Relaxed structures from a DFT study of these cases:
- O in place of one Cu atom 1.0 Å below the Al-terminated θ-CuAl2(001) surface
- O in place of one Cu atom 3.5 Å below the Al-terminated θ-CuAl2(001) surface

They can include metastable forms, forms that only their symmetry keeps from distorting, and reference structures, such as a clean host or a free molecule. Many lattices were held, and may come from another functional. Learned potentials proposed many of the starting structures, and made any amorphous part.

A slab (48 Al, 19 Cu and 1 O atoms), relaxed in rev-vdW-DF2 with the first 24 atoms held:
68
Lattice="8.5418 0 0 0 8.5418 0 0 0 25.7" pbc="T T F"
Al 2.135 0.783 5.5
Al 5.054 2.135 5.5
Al 7.758 2.135 5.5
Al 2.135 3.488 5.5
Al 6.406 5.054 5.5
Al 0.783 6.406 5.5
Al 3.488 6.406 5.5
Al 6.406 7.758 5.5
Cu 0 0 6.717
Cu 4.271 0 6.717
Cu 0 4.271 6.717
Cu 4.271 4.271 6.717
Al 6.406 0.783 7.934
Al 0.783 2.135 7.934
Al 3.488 2.135 7.934
Al 6.406 3.488 7.934
Al 2.135 5.054 7.934
Al 5.054 6.406 7.934
Al 7.758 6.406 7.934
Al 2.135 7.758 7.934
Cu 0 0 9.15
Cu 4.271 0 9.15
Cu 0 4.271 9.15
Cu 4.271 4.271 9.15
Al 5.057 2.139 10.345
Al 6.413 5.049 10.348
Al 3.492 6.406 10.345
Al 2.132 0.779 10.354
Al 7.774 2.144 10.359
Al 2.131 3.506 10.351
Al 0.774 6.402 10.361
Al 6.409 7.756 10.352
Cu 4.281 4.272 11.543
Cu 4.268 0.001 11.552
Cu 0 4.284 11.595
Cu 0.004 8.536 11.559
Al 6.414 0.813 12.736
Al 3.472 2.143 12.73
Al 5.082 6.418 12.73
Al 0.763 2.146 12.772
Al 6.422 3.529 12.784
Al 2.122 5.074 12.762
Al 7.782 6.404 12.811
Al 2.126 7.773 12.784
Cu 4.28 4.304 13.945
Cu 4.276 0.016 13.957
Cu 8.526 0.007 13.998
Cu 8.528 4.288 14.109
Al 2.149 3.405 15.018
Al 7.764 2.141 15.102
Al 5.018 2.163 15.087
Al 3.437 6.419 15.057
Al 6.387 7.835 15.11
Al 2.125 0.705 15.167
Al 6.356 5.08 15.192
Al 0.643 6.423 15.261
Cu 4.124 4.244 16.393
Cu 4.287 8.491 16.462
Cu 8.463 0.073 16.58
Al 6.41 1.364 17.383
Al 1.916 4.928 17.364
Al 1.122 2.003 17.548
Al 7.375 3.94 17.487
Al 7.101 6.685 17.472
Al 2.056 7.623 17.452
Al 3.702 2.103 17.554
Al 4.464 6.288 17.689
O 0.615 3.742 17.973

A slab (48 Al, 19 Cu and 1 O atoms), relaxed in rev-vdW-DF2 with the first 24 atoms held:
68
Lattice="8.5418 0 0 0 8.5418 0 0 0 25.7" pbc="T T F"
Al 2.135 0.783 5.5
Al 5.054 2.135 5.5
Al 7.758 2.135 5.5
Al 2.135 3.488 5.5
Al 6.406 5.054 5.5
Al 0.783 6.406 5.5
Al 3.488 6.406 5.5
Al 6.406 7.758 5.5
Cu 0 0 6.717
Cu 4.271 0 6.717
Cu 0 4.271 6.717
Cu 4.271 4.271 6.717
Al 6.406 0.783 7.934
Al 0.783 2.135 7.934
Al 3.488 2.135 7.934
Al 6.406 3.488 7.934
Al 2.135 5.054 7.934
Al 5.054 6.406 7.934
Al 7.758 6.406 7.934
Al 2.135 7.758 7.934
Cu 0 0 9.15
Cu 4.271 0 9.15
Cu 0 4.271 9.15
Cu 4.271 4.271 9.15
Al 5.037 2.153 10.344
Al 2.138 0.753 10.373
Al 7.768 2.136 10.371
Al 2.133 3.473 10.388
Al 6.407 5.055 10.376
Al 0.785 6.415 10.362
Al 3.493 6.417 10.385
Al 6.419 7.74 10.368
Cu 0.011 0.007 11.572
Cu 0.006 4.287 11.568
Cu 4.255 4.311 11.574
Cu 4.26 8.53 11.588
Al 6.39 0.859 12.557
Al 0.851 2.104 12.724
Al 3.587 2.143 12.782
Al 6.377 3.548 12.761
Al 2.101 5.025 12.794
Al 5.067 6.428 12.815
Al 7.853 6.412 12.798
Al 1.989 7.791 12.827
Cu 8.491 4.131 14.027
Cu 4.242 4.287 14.025
Cu 4.08 8.513 14.027
O 7.023 0.513 14.207
Al 1.976 0.754 15.224
Al 7.76 1.931 15.152
Al 2.098 3.473 15.205
Al 6.385 5.024 15.21
Al 0.717 6.417 15.228
Al 3.441 6.377 15.201
Al 6.361 7.707 15.23
Al 4.935 2.131 15.269
Cu 4.255 0.021 16.504
Cu 4.265 4.233 16.541
Cu 8.506 4.297 16.519
Cu 0.045 8.467 16.634
Al 6.417 3.311 17.419
Al 6.429 0.705 17.528
Al 0.643 2.14 17.511
Al 3.276 2.127 17.491
Al 2.132 5.032 17.506
Al 4.945 6.393 17.544
Al 7.592 6.399 17.473
Al 2.19 7.657 17.508

A slab (48 Al, 19 Cu and 1 O atoms), relaxed in rev-vdW-DF2 with the first 24 atoms held:
68
Lattice="8.5418 0 0 0 8.5418 0 0 0 25.7" pbc="T T F"
Al 2.135 0.783 5.5
Al 5.054 2.135 5.5
Al 7.758 2.135 5.5
Al 2.135 3.488 5.5
Al 6.406 5.054 5.5
Al 0.783 6.406 5.5
Al 3.488 6.406 5.5
Al 6.406 7.758 5.5
Cu 0 0 6.717
Cu 4.271 0 6.717
Cu 0 4.271 6.717
Cu 4.271 4.271 6.717
Al 6.406 0.783 7.934
Al 0.783 2.135 7.934
Al 3.488 2.135 7.934
Al 6.406 3.488 7.934
Al 2.135 5.054 7.934
Al 5.054 6.406 7.934
Al 7.758 6.406 7.934
Al 2.135 7.758 7.934
Cu 0 0 9.15
Cu 4.271 0 9.15
Cu 0 4.271 9.15
Cu 4.271 4.271 9.15
Al 6.411 5.077 10.347
Al 0.774 6.413 10.32
Al 3.478 6.412 10.345
Al 2.123 0.756 10.382
Al 5.066 2.141 10.378
Al 7.792 2.133 10.37
Al 2.139 3.469 10.389
Al 6.414 7.762 10.359
Cu 4.291 4.298 11.574
Cu 8.536 4.281 11.564
Cu 4.276 8.534 11.561
Cu 8.516 8.541 11.618
Al 6.407 0.844 12.711
Al 0.761 2.083 12.742
Al 3.499 2.153 12.746
Al 6.402 3.49 12.761
Al 2.143 5.011 12.775
Al 4.881 6.414 12.781
Al 8.047 6.428 12.77
Al 2.074 7.781 12.764
O 6.489 6.484 13.779
Cu 4.194 0.037 13.979
Cu 0.027 4.193 13.994
Cu 4.253 4.243 14.042
Al 2.06 0.81 15.081
Al 7.707 2.042 15.051
Al 0.884 6.39 15.135
Al 6.38 7.88 15.088
Al 5.007 2.123 15.214
Al 2.137 3.511 15.235
Al 6.412 5.013 15.168
Al 3.525 6.402 15.224
Cu 8.526 8.5 16.177
Cu 4.272 0.001 16.465
Cu 8.53 4.272 16.462
Cu 4.287 4.25 16.597
Al 7.774 6.454 17.345
Al 0.655 2.051 17.391
Al 3.288 2.092 17.425
Al 6.445 3.262 17.414
Al 5.188 6.426 17.423
Al 2.075 7.841 17.414
Al 6.478 0.618 17.501
Al 2.124 5.217 17.452
